Relaxed surfaces of Hf3Ge2 (P4/mbm)

Miller indices refer to the conventional cell with roughly a = 7.1 Å, c = 3.7 Å. A slab's termination, or an adsorbate's site, needn't be the most stable one. Unless it was free, the lattice is the bulk crystal's, which may come from another functional.

A (001) slab (12 Ge and 18 Hf atoms), relaxed in RPBE with the first 16 atoms held:
30
Lattice="7.2118 0 0 0 7.2118 0 0 0 24.3495" pbc="T T F"
Ge 4.52 0.914 6.175
Ge 0.914 2.692 6.175
Ge 6.298 4.52 6.175
Ge 2.692 6.298 6.175
Hf 0 0 6.373
Hf 3.606 3.606 6.373
Hf 2.374 1.232 8.103
Hf 5.98 2.374 8.103
Hf 1.232 4.838 8.103
Hf 4.838 5.98 8.103
Hf 0 0 9.99
Ge 4.553 0.947 9.99
Ge 0.947 2.659 9.99
Hf 3.606 3.606 9.99
Ge 6.265 4.553 9.99
Ge 2.659 6.265 9.99
Hf 2.38 1.226 11.852
Hf 5.986 2.38 11.852
Hf 1.226 4.832 11.852
Hf 4.832 5.986 11.852
Hf 0 0 13.675
Ge 4.554 0.948 13.73
Ge 0.948 2.658 13.73
Hf 3.606 3.606 13.675
Ge 6.263 4.554 13.73
Ge 2.658 6.263 13.73
Hf 2.406 1.2 15.519
Hf 6.012 2.406 15.519
Hf 1.2 4.806 15.519
Hf 4.806 6.012 15.519

A (001) slab with H added as an adsorbate (12 Ge, 1 H and 18 Hf atoms), relaxed in RPBE with the first 16 atoms held:
31
Lattice="7.2118 0 0 0 7.2118 0 0 0 24.3495" pbc="T T F"
Ge 4.52 0.914 6.175
Ge 0.914 2.692 6.175
Ge 6.298 4.52 6.175
Ge 2.692 6.298 6.175
Hf 0 0 6.373
Hf 3.606 3.606 6.373
Hf 2.374 1.232 8.103
Hf 5.98 2.374 8.103
Hf 1.232 4.838 8.103
Hf 4.838 5.98 8.103
Hf 0 0 9.99
Ge 4.553 0.947 9.99
Ge 0.947 2.659 9.99
Hf 3.606 3.606 9.99
Ge 6.265 4.553 9.99
Ge 2.659 6.265 9.99
Hf 5.97 2.364 11.848
Hf 1.242 4.848 11.849
Hf 2.399 1.207 11.86
Hf 4.813 6.005 11.86
Hf -0.001 0 13.696
Ge 0.953 2.653 13.659
Hf 3.606 3.605 13.696
Ge 6.259 4.559 13.659
Ge 4.563 0.957 13.799
Ge 2.649 6.255 13.801
Hf 2.345 1.261 15.532
Hf 6.126 2.52 15.527
Hf 1.087 4.693 15.528
Hf 4.867 5.951 15.532
H 3.619 0.013 16.608

A (001) slab with H added as an adsorbate (12 Ge, 1 H and 18 Hf atoms), relaxed in RPBE with the first 16 atoms held:
31
Lattice="7.2118 0 0 0 7.2118 0 0 0 24.3495" pbc="T T F"
Ge 4.52 0.914 6.175
Ge 0.914 2.692 6.175
Ge 6.298 4.52 6.175
Ge 2.692 6.298 6.175
Hf 0 0 6.373
Hf 3.606 3.606 6.373
Hf 2.374 1.232 8.103
Hf 5.98 2.374 8.103
Hf 1.232 4.838 8.103
Hf 4.838 5.98 8.103
Hf 0 0 9.99
Ge 4.553 0.947 9.99
Ge 0.947 2.659 9.99
Hf 3.606 3.606 9.99
Ge 6.265 4.553 9.99
Ge 2.659 6.265 9.99
Hf 1.265 4.889 11.849
Hf 2.421 1.182 11.87
Hf 5.939 2.333 11.85
Hf 4.797 6.028 11.878
Ge 0.939 2.698 13.537
Ge 6.289 4.551 13.588
Hf 7.207 0.01 13.74
Hf 3.614 3.611 13.688
Ge 4.547 0.929 13.924
Ge 2.653 6.282 13.91
Hf 2.184 1.483 15.498
Hf 6.17 2.545 15.532
Hf 1.109 4.631 15.537
Hf 4.962 5.714 15.529
H 0.218 0.829 15.657

A (001) slab with H added as an adsorbate (12 Ge, 1 H and 18 Hf atoms), relaxed in RPBE with the first 16 atoms held:
31
Lattice="7.2118 0 0 0 7.2118 0 0 0 24.3495" pbc="T T F"
Ge 4.52 0.914 6.175
Ge 0.914 2.692 6.175
Ge 6.298 4.52 6.175
Ge 2.692 6.298 6.175
Hf 0 0 6.373
Hf 3.606 3.606 6.373
Hf 2.374 1.232 8.103
Hf 5.98 2.374 8.103
Hf 1.232 4.838 8.103
Hf 4.838 5.98 8.103
Hf 0 0 9.99
Ge 4.553 0.947 9.99
Ge 0.947 2.659 9.99
Hf 3.606 3.606 9.99
Ge 6.265 4.553 9.99
Ge 2.659 6.265 9.99
Hf 2.381 1.226 11.856
Hf 5.986 2.381 11.856
Hf 1.226 4.831 11.856
Hf 4.831 5.986 11.856
Hf 0 0 13.683
Ge 4.553 0.957 13.736
Ge 0.957 2.659 13.736
Hf 3.606 3.606 13.713
Ge 6.255 4.553 13.736
Ge 2.659 6.255 13.736
Hf 2.397 1.182 15.524
Hf 6.03 2.397 15.524
Hf 1.182 4.815 15.524
Hf 4.815 6.03 15.524
H 0 0 15.754

A (001) slab (12 Ge and 18 Hf atoms), relaxed in RPBE with the first 16 atoms held:
30
Lattice="7.2118 0 0 0 7.2118 0 0 0 24.3495" pbc="T T F"
Ge 4.52 0.914 6.175
Ge 0.914 2.692 6.175
Ge 6.298 4.52 6.175
Ge 2.692 6.298 6.175
Hf 0 0 6.373
Hf 3.606 3.606 6.373
Hf 2.374 1.232 8.103
Hf 5.98 2.374 8.103
Hf 1.232 4.838 8.103
Hf 4.838 5.98 8.103
Hf 0 0 9.99
Ge 4.553 0.947 9.99
Ge 0.947 2.659 9.99
Hf 3.606 3.606 9.99
Ge 6.265 4.553 9.99
Ge 2.659 6.265 9.99
Hf 5.933 2.327 11.846
Hf 1.279 4.885 11.846
Hf 2.421 1.185 11.875
Hf 4.791 6.027 11.875
Ge 0.923 2.683 13.559
Ge 6.289 4.529 13.559
Hf 0 0 13.703
Hf 3.606 3.606 13.703
Ge 4.538 0.932 13.92
Ge 2.674 6.28 13.922
Hf 2.138 1.469 15.518
Hf 6.148 2.542 15.542
Hf 1.062 4.668 15.543
Hf 5.075 5.744 15.518
